Relaxed point defects in Ba5Ga6O14 (Cmc21)

Each is one defect in a periodic cell, named by the atoms that it adds and removes. Nearby atoms may have rearranged, and its site needn't be the most stable one. Unless it was free, the lattice is the bulk crystal's, which may come from another functional.

One interstitial Ag atom (AgBa20Ga24O56), relaxed in r2SCAN with the lattice free:
101
Lattice="-0.0009 -11.7473 -0.0273 -12.1484 -0.0007 -0.0002 -18.2217 17.5933 -11.4355" pbc="T T T"
Ba -18.22 5.977 -11.447
Ba -24.294 11.843 -11.417
Ba -28.642 9.768 -10.951
Ba -19.951 9.771 -10.95
Ba -26.079 15.739 -10.828
Ba -22.513 15.738 -10.827
O -24.296 5.952 -10.275
O -18.222 11.786 -10.283
O -18.222 8.117 -10.009
O -24.296 14.032 -10.027
O -26.797 11.418 -9.577
O -21.796 11.419 -9.576
O -18.222 3.994 -9.51
O -20.714 5.546 -9.546
O -15.731 5.546 -9.545
O -26.945 8.483 -9.466
O -21.648 8.483 -9.466
O -24.296 9.848 -9.519
O -20.843 14.342 -9.46
O -15.6 14.342 -9.46
Ga -19.875 4.026 -8.715
Ga -16.57 4.026 -8.715
Ga -25.956 9.916 -8.721
Ga -22.637 9.916 -8.721
Ga -24.296 5.963 -8.454
Ga -21.154 6.991 -8.473
Ga -15.291 6.992 -8.473
Ga -18.221 11.813 -8.46
Ga -21.358 12.847 -8.475
Ga -15.085 12.847 -8.475
Ga -24.297 2.314 -8.259
Ga -18.223 8.189 -8.218
O -24.297 4.153 -7.863
O -18.223 10.02 -7.828
O -19.778 0.64 -7.595
O -16.667 0.64 -7.595
O -22.739 6.525 -7.569
O -13.705 6.527 -7.569
O -22.757 1.664 -7.384
O -13.689 1.665 -7.383
O -19.765 7.544 -7.34
O -16.68 7.544 -7.34
O -20.069 4.045 -6.919
O -16.375 4.044 -6.919
O -22.464 9.952 -6.92
O -13.98 9.954 -6.92
Ba -20.099 -1.595 -6.061
Ba -16.348 -1.598 -6.061
Ba -14.009 4.267 -6.029
Ba -10.288 4.263 -6.029
Ba -18.222 5.655 -5.786
Ba -12.148 -0.155 -5.711
Ba -13.864 7.809 -5.254
Ba -10.425 7.807 -5.254
Ba -19.969 1.908 -5.242
Ba -16.469 1.906 -5.242
O -18.22 -0.043 -4.578
O -12.146 5.779 -4.557
O -12.145 -2.31 -4.303
O -18.219 3.56 -4.32
O -15.633 -5.658 -3.944
O -8.658 -5.658 -3.944
O -18.22 -4.221 -3.86
O -14.594 0.247 -3.885
O -9.696 0.247 -3.887
O -15.571 -2.679 -3.768
O -8.721 -2.679 -3.769
O -12.145 1.859 -3.812
O -14.786 3.186 -3.747
O -9.504 3.185 -3.747
Ga -16.493 -4.208 -3.11
Ga -7.798 -4.208 -3.11
Ga -13.794 1.757 -3.002
Ga -10.496 1.756 -3.002
Ga -15.255 -7.066 -2.785
Ga -9.037 -7.067 -2.785
Ga -12.146 -5.994 -2.761
Ga -15.05 -1.169 -2.769
Ga -9.241 -1.168 -2.769
Ga -6.071 -0.081 -2.741
Ga -12.145 -2.383 -2.512
Ga -6.07 3.535 -2.532
O -12.145 -4.214 -2.116
O -6.071 1.706 -2.119
O -13.697 -6.579 -1.864
O -10.595 -6.579 -1.865
Ag -6.072 -2.55 -1.947
O -7.739 -0.572 -1.819
O -4.404 -0.573 -1.818
O -7.61 -7.564 -1.674
O -4.533 -7.564 -1.674
O -13.676 -1.74 -1.626
O -10.614 -1.741 -1.625
O -7.894 -4.183 -1.28
O -4.249 -4.183 -1.28
O -13.963 1.763 -1.198
O -10.327 1.762 -1.198
Ba -7.943 -10.111 -0.358
Ba -4.2 -10.113 -0.359
Ba -10.256 -4.303 -0.339
Ba -1.887 -4.3 -0.339

One interstitial H atom (Ba20Ga24HO56), relaxed in r2SCAN with the lattice free:
101
Lattice="0.0202 -11.7554 -0.0184 -12.0926 0.0208 -0.0255 18.0853 17.5847 -11.3747" pbc="T T T"
Ba 18.063 5.947 -11.371
Ba 11.934 11.684 -11.241
Ba 16.526 9.667 -10.941
Ba 7.858 9.84 -10.883
Ba 10.498 15.606 -10.914
Ba 13.971 15.849 -10.78
O 6.052 11.846 -10.291
O 12.159 5.939 -10.243
O 6.168 8.094 -9.984
O 12.291 13.965 -10.023
O 8.667 5.523 -9.577
O 14.655 11.403 -9.565
O 6.176 3.942 -9.509
O 3.697 5.521 -9.494
O 9.731 11.37 -9.505
O 3.51 14.324 -9.456
O 8.791 14.335 -9.473
O 9.533 8.439 -9.425
O 14.842 8.461 -9.428
O 12.2 9.741 -9.443
Ga 4.534 3.969 -8.693
Ga 7.835 4.021 -8.721
Ga 1.775 9.915 -8.686
Ga 10.537 9.825 -8.65
Ga 3.235 6.99 -8.456
Ga 6.091 11.83 -8.463
Ga 9.267 12.845 -8.461
Ga 12.158 5.945 -8.421
Ga 9.053 6.934 -8.432
Ga 3.006 12.829 -8.444
Ga 12.251 2.282 -8.239
Ga 6.175 8.18 -8.195
O 12.236 4.124 -7.868
O 6.179 10.026 -7.858
O 7.678 0.675 -7.606
O 1.629 6.557 -7.574
O 4.581 0.594 -7.534
O 10.618 6.464 -7.5
O 10.7 1.632 -7.374
O 1.661 1.662 -7.321
O 4.624 7.531 -7.325
O 7.689 7.518 -7.284
O 4.322 3.991 -6.902
O 7.993 4.066 -6.914
O 10.37 9.889 -6.857
O 1.933 9.98 -6.884
Ba 8.04 -1.495 -6.063
Ba 1.978 4.358 -6.054
Ba 4.355 -1.744 -5.992
Ba -1.713 4.142 -6.02
Ba 6.073 5.665 -5.754
Ba 0.061 -0.159 -5.688
Ba 7.644 1.975 -5.253
Ba 4.18 1.827 -5.195
Ba -1.823 7.75 -5.232
Ba 1.617 7.864 -5.245
O 5.991 -0.096 -4.536
O -0.069 5.809 -4.531
O -0.117 -2.308 -4.258
O 5.897 3.573 -4.274
O 5.896 -3.913 -4.018
O 3.459 -5.587 -3.853
O -2.612 0.297 -3.872
O -3.677 -5.557 -3.847
O -3.479 -2.606 -3.78
O 2.34 0.306 -3.804
O -0.135 1.913 -3.832
O -2.779 3.234 -3.754
O 3.275 -2.656 -3.726
O 2.522 3.252 -3.742
Ga -4.557 -4.014 -3.264
Ga 4.314 -4.085 -3.053
Ga -1.781 1.794 -3.009
Ga 1.507 1.844 -2.994
Ga -3.246 -7.033 -2.784
Ga 3.021 -7.018 -2.749
Ga -0.078 -5.972 -2.727
Ga -3.039 -1.108 -2.74
Ga 2.791 -1.15 -2.747
Ga -6.131 -0.087 -2.739
Ga -0.157 -2.368 -2.468
Ga -6.218 3.544 -2.51
O -6.2 1.708 -2.118
O -0.161 -4.196 -2.037
O -1.66 -6.578 -1.88
O -7.698 -0.702 -1.881
O 1.47 -6.519 -1.813
O -4.603 -0.658 -1.804
O -7.716 -7.568 -1.601
O -4.658 -7.525 -1.649
O -1.706 -1.737 -1.571
O 1.402 -1.712 -1.611
O -4.654 -3.942 -1.381
O -7.694 -4.068 -1.259
H -5.595 -3.707 -1.25
O -1.935 1.741 -1.202
O 1.679 1.826 -1.196
Ba -8.064 -10.286 -0.372
Ba -10.269 -4.178 -0.376
Ba -4.314 -10.008 -0.327
Ba -2.063 -4.431 -0.342

One interstitial Cl atom (Ba20ClGa24O56, net moment 1 μB), relaxed in r2SCAN with the lattice free:
101
Lattice="0 -11.7519 0.0119 -12.1338 0 0 18.2007 -17.6162 -11.4915" pbc="T T T"
Ba 12.125 -23.32 -11.479
Ba 6.058 -29.19 -11.441
Ba 7.802 -25.426 -10.978
Ba 16.448 -25.426 -10.978
Ba 10.382 -19.535 -10.988
Ba 13.868 -19.535 -10.988
O 6.058 -23.437 -10.268
O 12.125 -17.535 -10.316
O 6.058 -27.025 -10.011
O 12.125 -21.193 -10.038
O 12.125 -25.327 -9.61
O 9.607 -23.79 -9.57
O 14.643 -23.79 -9.57
O 6.058 -19.5 -9.553
O 3.554 -17.92 -9.632
O 8.562 -17.92 -9.632
O 3.396 -20.836 -9.49
O 8.72 -20.836 -9.49
O 9.517 -14.981 -9.533
O 14.734 -14.981 -9.533
Ga 4.392 -19.409 -8.762
Ga 7.724 -19.409 -8.762
Ga 10.489 -13.545 -8.781
Ga 13.762 -13.545 -8.781
Ga 2.916 -22.333 -8.501
Ga 9.201 -22.333 -8.501
Ga 12.125 -17.521 -8.496
Ga 3.114 -16.476 -8.545
Ga 9.002 -16.476 -8.545
Ga 6.058 -23.39 -8.449
Ga 12.125 -21.139 -8.248
Ga 6.058 -15.231 -8.215
O 12.125 -19.311 -7.844
O 6.058 -13.401 -7.781
O 4.508 -22.754 -7.591
O 7.608 -22.754 -7.591
O 1.546 -16.946 -7.611
O 10.57 -16.946 -7.611
O 1.528 -21.793 -7.362
O 10.589 -21.793 -7.362
O 4.497 -15.941 -7.438
O 7.619 -15.941 -7.438
O 4.219 -19.383 -6.958
O 7.897 -19.383 -6.958
O 1.748 -13.531 -6.976
O 10.368 -13.531 -6.976
Ba 4.077 -13.167 -6.073
Ba 8.039 -13.167 -6.073
Ba -1.871 -19.175 -6.049
Ba 1.853 -19.175 -6.049
Ba 6.058 -17.847 -5.83
Ba -0.009 -11.875 -5.736
Ba -1.754 -15.649 -5.274
Ba 1.737 -15.649 -5.274
Ba 4.315 -9.754 -5.238
Ba 7.802 -9.754 -5.238
Cl 6.058 -15.008 -4.945
O -0.009 -17.665 -4.56
O 6.058 -11.683 -4.569
O -0.009 -14.009 -4.301
O 6.058 -8.129 -4.303
O -2.528 -11.453 -3.859
O 2.51 -11.453 -3.859
O -3.472 -17.313 -3.812
O 3.454 -17.313 -3.812
O -0.009 -9.921 -3.797
O -2.617 -8.502 -3.752
O 2.6 -8.502 -3.752
O -3.411 -14.407 -3.675
O 3.393 -14.407 -3.675
O -6.076 -16.305 -3.064
Ga -1.664 -9.957 -2.999
Ga 1.646 -9.957 -2.999
Ga -4.227 -15.876 -2.853
Ga 4.209 -15.876 -2.853
Ga -6.076 -11.788 -2.754
Ga -2.941 -12.87 -2.73
Ga 2.924 -12.87 -2.73
Ga -3.094 -7.021 -2.737
Ga 3.077 -7.021 -2.737
Ga -0.009 -5.93 -2.747
Ga -0.009 -14.06 -2.508
Ga -6.076 -8.169 -2.509
O -6.076 -10.002 -2.102
O -0.009 -4.139 -2.125
O -7.613 -12.406 -1.852
O -4.538 -12.406 -1.852
O -1.533 -6.537 -1.82
O 1.516 -6.537 -1.82
O -1.533 -13.395 -1.609
O 1.516 -13.395 -1.609
O -7.627 -7.539 -1.637
O -4.524 -7.539 -1.637
O -1.844 -9.973 -1.198
O 1.826 -9.973 -1.198
O -8.048 -4.1 -1.066
O -4.103 -4.1 -1.066
Ba -7.937 -10.153 -0.32
Ba -4.214 -10.153 -0.32
Ba -10.37 -4.265 -0.228
Ba -1.781 -4.265 -0.228

One interstitial C atom (Ba20CGa24O56), relaxed in r2SCAN with the lattice free:
101
Lattice="0 -11.7371 0.0077 -12.1313 0 0 18.197 -17.5982 -11.4639" pbc="T T T"
Ba 12.133 -23.31 -11.429
Ba 10.415 -19.526 -10.99
Ba 13.851 -19.526 -10.99
Ba 7.811 -25.39 -10.946
Ba 16.455 -25.39 -10.946
O 6.067 -20.247 -10.578
O 6.067 -23.425 -10.279
O 12.133 -17.501 -10.285
O 6.067 -27.06 -10.018
O 12.133 -21.186 -10.009
O 9.642 -23.778 -9.562
O 14.624 -23.778 -9.562
O 3.524 -17.882 -9.562
O 8.611 -17.882 -9.562
O 12.133 -25.347 -9.522
O 9.493 -14.961 -9.469
O 14.773 -14.961 -9.469
O 3.291 -20.83 -9.44
O 8.844 -20.83 -9.44
C 6.067 -19.724 -9.44
Ga 10.485 -13.539 -8.717
Ga 13.78 -13.539 -8.717
Ga 4.249 -19.398 -8.645
Ga 7.886 -19.398 -8.645
Ga 6.067 -23.376 -8.461
Ga 2.894 -22.348 -8.458
Ga 9.24 -22.348 -8.458
Ga 12.133 -17.499 -8.462
Ga 3.116 -16.447 -8.462
Ga 9.018 -16.447 -8.462
Ga 12.133 -21.127 -8.22
Ga 6.067 -15.258 -8.233
O 12.133 -19.293 -7.843
O 6.067 -13.426 -7.836
O 4.515 -22.766 -7.582
O 7.619 -22.766 -7.582
O 1.541 -16.911 -7.551
O 10.593 -16.911 -7.551
O 4.53 -15.904 -7.351
O 7.605 -15.904 -7.351
O 1.517 -21.801 -7.311
O 10.618 -21.801 -7.311
O 1.831 -13.497 -6.917
O 10.304 -13.497 -6.917
O 4.138 -19.323 -6.839
O 7.997 -19.323 -6.839
Ba -1.8 -19.173 -5.977
Ba 1.803 -19.173 -5.977
Ba 4.199 -13.292 -6.044
Ba 7.935 -13.292 -6.044
Ba 6.067 -17.715 -5.681
Ba 0.002 -11.865 -5.689
Ba -1.74 -15.643 -5.213
Ba 1.743 -15.643 -5.213
Ba 4.322 -9.766 -5.231
Ba 7.813 -9.766 -5.231
O 6.067 -11.771 -4.563
O 0.002 -17.637 -4.516
O 0.002 -14.014 -4.268
O 6.067 -8.122 -4.283
O -2.495 -11.396 -3.858
O 2.498 -11.396 -3.858
O -3.564 -17.268 -3.818
O 3.568 -17.268 -3.818
O 6.067 -15.702 -3.817
O 0.002 -9.811 -3.798
O -3.434 -14.329 -3.749
O 3.437 -14.329 -3.749
O -2.655 -8.468 -3.727
O 2.658 -8.468 -3.727
Ga -4.418 -15.759 -2.99
Ga 4.422 -15.759 -2.99
Ga -1.66 -9.895 -3.003
Ga 1.663 -9.895 -3.003
Ga -2.932 -12.832 -2.765
Ga 2.935 -12.832 -2.765
Ga -6.064 -11.79 -2.742
Ga -3.138 -6.967 -2.738
Ga 3.141 -6.967 -2.738
Ga 0.002 -5.927 -2.703
Ga 0.002 -14.061 -2.473
Ga -6.064 -8.176 -2.492
O -6.064 -10.004 -2.094
O 0.002 -4.146 -2.066
O -7.617 -12.367 -1.854
O -4.511 -12.367 -1.854
O -1.551 -6.531 -1.828
O 1.554 -6.531 -1.828
O -1.541 -13.366 -1.639
O 1.545 -13.366 -1.639
O -7.602 -7.527 -1.608
O -4.527 -7.527 -1.608
O -1.817 -9.94 -1.198
O 1.821 -9.94 -1.198
O -7.855 -4.05 -1.198
O -4.273 -4.05 -1.198
Ba -7.929 -10.137 -0.297
Ba -4.199 -10.137 -0.297
Ba -10.232 -4.291 -0.287
Ba -1.896 -4.291 -0.287
Ba 0.002 -11.5 -0.098

One interstitial N atom (Ba20Ga24NO56, net moment 1 μB), relaxed in r2SCAN with the lattice free:
101
Lattice="0 -11.7186 -0.0183 -12.1078 0 0 18.1617 17.5602 -11.4591" pbc="T T T"
Ba 6.056 5.967 -11.444
Ba 12.109 11.8 -11.407
Ba 7.795 9.744 -10.962
Ba 16.424 9.744 -10.962
Ba 10.372 15.599 -10.952
Ba 13.847 15.599 -10.952
O 12.109 5.885 -10.307
O 6.056 11.748 -10.267
O 6.056 8.111 -10.031
O 12.109 13.947 -10.008
O 3.556 5.504 -9.611
O 8.555 5.504 -9.611
O 9.612 11.372 -9.559
O 14.607 11.372 -9.559
O 6.056 3.927 -9.544
O 9.488 8.438 -9.496
O 14.731 8.438 -9.496
O 12.109 9.811 -9.53
O 3.407 14.302 -9.452
O 8.704 14.302 -9.452
Ga 4.399 4.014 -8.741
Ga 7.712 4.014 -8.741
Ga 10.458 9.865 -8.719
Ga 13.761 9.865 -8.719
Ga 12.109 5.906 -8.487
Ga 3.125 6.939 -8.515
Ga 8.986 6.939 -8.515
Ga 2.926 12.801 -8.462
Ga 9.185 12.801 -8.462
Ga 6.056 11.766 -8.445
Ga 12.109 2.286 -8.237
Ga 6.056 8.153 -8.235
O 12.109 4.117 -7.849
O 6.056 9.979 -7.83
O 4.511 0.643 -7.573
O 7.6 0.643 -7.573
O 1.55 6.482 -7.594
O 10.561 6.482 -7.594
O 4.513 7.472 -7.397
O 7.598 7.472 -7.397
O 1.538 1.641 -7.349
O 10.574 1.641 -7.349
O 4.234 4.064 -6.938
O 7.877 4.064 -6.938
O 1.81 9.892 -6.918
O 10.301 9.892 -6.918
Ba 4.203 -1.619 -6.025
Ba 7.908 -1.619 -6.025
Ba -1.858 4.246 -6.048
Ba 1.861 4.246 -6.048
Ba 6.056 5.671 -5.783
Ba 0.002 -0.17 -5.71
Ba -1.727 7.776 -5.26
Ba 1.73 7.776 -5.26
Ba 4.317 1.911 -5.234
Ba 7.794 1.911 -5.234
O 6.056 -3.352 -4.882
O 6.056 -0.056 -4.554
O 0.002 5.771 -4.551
O 0.002 -2.301 -4.291
O 6.056 3.574 -4.292
O -3.562 -5.567 -3.841
O 3.565 -5.567 -3.841
O -2.481 0.301 -3.843
O 2.484 0.301 -3.843
O 0.002 1.883 -3.814
O -3.327 -2.642 -3.717
O 3.33 -2.642 -3.717
O -2.639 3.229 -3.744
O 2.642 3.229 -3.744
N -6.052 -3.804 -3.631
Ga -1.644 1.805 -2.995
Ga 1.647 1.805 -2.995
Ga -4.26 -4.058 -2.924
Ga 4.263 -4.058 -2.924
Ga -3.121 -7.008 -2.753
Ga 3.124 -7.008 -2.753
Ga 0.002 -5.959 -2.747
Ga -2.896 -1.123 -2.739
Ga 2.899 -1.123 -2.739
Ga -6.052 -0.106 -2.737
Ga 0.002 -2.349 -2.501
Ga -6.052 3.513 -2.502
O 0.002 -4.176 -2.103
O -6.052 1.683 -2.103
O -7.603 -0.701 -1.85
O -4.501 -0.701 -1.85
O -1.546 -6.541 -1.846
O 1.549 -6.541 -1.846
O -7.586 -7.559 -1.631
O -4.518 -7.559 -1.631
O -1.519 -1.681 -1.599
O 1.522 -1.681 -1.599
O -1.819 1.761 -1.195
O 1.823 1.761 -1.195
O -7.932 -4.138 -1.128
O -4.172 -4.138 -1.128
Ba -7.919 -10.162 -0.332
Ba -4.186 -10.162 -0.332
Ba -10.289 -4.293 -0.257
Ba -1.816 -4.293 -0.257

One interstitial S atom (Ba20Ga24O56S), relaxed in r2SCAN with the lattice free:
101
Lattice="0.0652 -11.76 0.0714 -12.0004 0.0674 0.0396 -17.8664 -17.4698 -11.3876" pbc="T T T"
Ba -18.925 -25.55 -11.237
Ba -25.165 -19.51 -11.021
Ba -21.767 -19.134 -10.84
Ba -27.627 -24.916 -10.749
O -17.492 -23.395 -10.087
O -23.582 -17.494 -10.053
O -17.144 -26.994 -9.907
O -23.407 -21.048 -9.887
O -20.768 -23.518 -9.681
O -23.3 -25.166 -9.644
O -17.388 -19.298 -9.58
O -20.013 -20.686 -9.521
O -26.876 -17.715 -9.482
O -25.951 -14.858 -9.494
O -20.749 -14.764 -9.515
O -25.805 -23.649 -9.352
O -14.817 -20.712 -9.405
O -19.951 -17.733 -9.411
Ga -21.613 -24.979 -8.937
Ga -24.95 -13.453 -8.751
Ga -19.038 -19.28 -8.726
Ga -15.762 -19.216 -8.673
Ga -20.365 -22.158 -8.434
Ga -14.314 -22.202 -8.428
Ga -14.407 -16.356 -8.411
Ga -17.499 -23.409 -8.279
Ga -20.363 -16.18 -8.335
Ga -23.512 -17.513 -8.243
Ga -17.314 -15.162 -8.193
Ga -23.342 -21.023 -8.097
O -17.401 -13.37 -7.606
O -15.88 -22.69 -7.526
O -23.343 -19.248 -7.498
O -21.947 -16.775 -7.509
O -18.867 -22.54 -7.406
O -18.747 -16.045 -7.388
O -21.819 -21.781 -7.287
O -12.9 -21.787 -7.285
O -12.982 -16.911 -7.348
O -15.775 -15.767 -7.252
O -13.06 -13.595 -7.003
O -19.104 -19.431 -6.935
O -15.706 -19.209 -6.859
S -21.433 -13.006 -6.773
O -20.79 -14.51 -6.607
Ba -15.293 -12.956 -6.142
Ba -21.285 -18.775 -5.947
Ba -13.324 -19.51 -5.748
Ba -17.629 -17.727 -5.666
Ba -16.874 -9.483 -5.566
Ba -11.987 -11.749 -5.47
Ba -10.696 -15.526 -5.271
Ba -18.768 -13.847 -5.305
Ba -8.216 -10.175 -5.169
Ba -14.063 -15.891 -5.081
O -12.254 -17.587 -4.348
O -18.278 -11.533 -4.29
O -12.538 -13.934 -4.189
O -18.604 -8.049 -4.221
O -14.845 -11.427 -3.884
O -15.951 -14.211 -3.814
O -12.511 -9.678 -3.829
O -15.149 -8.466 -3.8
O -9.832 -8.404 -3.789
O -8.998 -17.262 -3.733
O -6.443 -15.902 -3.655
O -15.835 -17.175 -3.608
O -8.969 -14.351 -3.641
O -10.022 -11.327 -3.6
Ga -14.176 -9.891 -3.003
Ga -10.879 -9.708 -2.961
Ga -4.758 -15.723 -2.935
Ga -8.127 -15.857 -2.838
Ga -9.481 -12.864 -2.684
Ga -15.381 -12.776 -2.714
Ga -15.515 -6.991 -2.746
Ga -9.416 -6.948 -2.695
Ga -12.329 -5.83 -2.62
Ga -6.32 -11.62 -2.524
Ga -6.529 -8.177 -2.469
Ga -12.47 -14.028 -2.4
O -12.47 -4.065 -1.956
O -13.906 -6.584 -1.865
O -7.887 -12.423 -1.784
O -6.554 -9.92 -1.784
O -4.802 -12.282 -1.682
O -4.955 -7.451 -1.676
O -10.93 -13.293 -1.567
O -8.008 -7.426 -1.557
O -10.893 -6.484 -1.649
O -14.007 -13.352 -1.55
O -2.23 -10.012 -1.232
O -10.836 -9.629 -1.172
O -4.69 -3.811 -1.23
O -8.261 -4.089 -1.1
Ba -2.468 -4.565 -0.403
Ba -8.627 -10.437 -0.253
Ba -6.225 -5.623 -0.053
Ba -0.26 -11.584 0.029
Ba -4.577 -9.801 -0.028
Ba -10.638 -3.828 -0.007
